Relaxed crystal structures

NaBi (P4/mmm), relaxed in r2SCAN:
{"group": "P4/mmm", "cell": {"a": 3.407, "c": 4.867}, "sites": [["Bi", "1a", 0, 0, 0], ["Na", "1d", 0.5, 0.5, 0.5]]}

NaPd (Pm-3m), relaxed in r2SCAN:
{"group": "Pm-3m", "cell": {"a": 3.283}, "sites": [["Pd", "1a", 0, 0, 0], ["Na", "1b", 0.5, 0.5, 0.5]]}

NaPd (R-3m), relaxed in r2SCAN:
{"group": "R-3m", "cell": {"a": 4.505, "c": 13.552}, "sites": [["Pd", "6c", 0, 0, 0.3371], ["Na", "6c", 0, 0, 0.1149]]}

NaPd (P63/mmc), relaxed in r2SCAN:
{"group": "P6_3/mmc", "cell": {"a": 4.683, "c": 5.04}, "sites": [["Pd", "2a", 0, 0, 0], ["Na", "2c", "1/3", "2/3", 0.25]]}

NaPd2 (Fd-3m), relaxed in r2SCAN:
{"group": "Fd-3m", "origin": 2, "cell": {"a": 7.518}, "sites": [["Na", "8a", 0.125, 0.125, 0.125], ["Pd", "16d", 0.5, 0.5, 0.5]]}

Na4Pd3 (P6/mmm), relaxed in r2SCAN:
{"group": "P6/mmm", "cell": {"a": 5.475, "c": 5.33}, "sites": [["Pd", "3f", 0.5, 0, 0], ["Na", "2e", 0, 0, 0.2331], ["Na", "2d", "1/3", "2/3", 0.5]]}

PdBi2 (Fm-3m), relaxed in r2SCAN:
{"group": "Fm-3m", "cell": {"a": 6.806}, "sites": [["Pd", "4a", 0, 0, 0], ["Bi", "8c", 0.25, 0.25, 0.25]]}

NaPd2 (P63/mmc), relaxed in r2SCAN:
{"group": "P6_3/mmc", "cell": {"a": 5.299, "c": 8.783}, "sites": [["Na", "4f", "1/3", "2/3", 0.066], ["Pd", "2a", 0, 0, 0], ["Pd", "6h", 0.8321, 0.6642, 0.25]]}

NaPd2 (P6/mmm), relaxed in r2SCAN:
{"group": "P6/mmm", "cell": {"a": 4.602, "c": 2.76}, "sites": [["Na", "1a", 0, 0, 0], ["Pd", "2d", "1/3", "2/3", 0.5]]}
